Relaxed crystal structures

KBeP (P4/nmm), relaxed in HSE06:
{"group": "P4/nmm", "origin": 2, "cell": {"a": 3.884, "c": 7.936}, "sites": [["K", "2c", 0.25, 0.25, 0.3322], ["Be", "2a", 0.75, 0.25, 0], ["P", "2c", 0.25, 0.25, 0.8485]]}
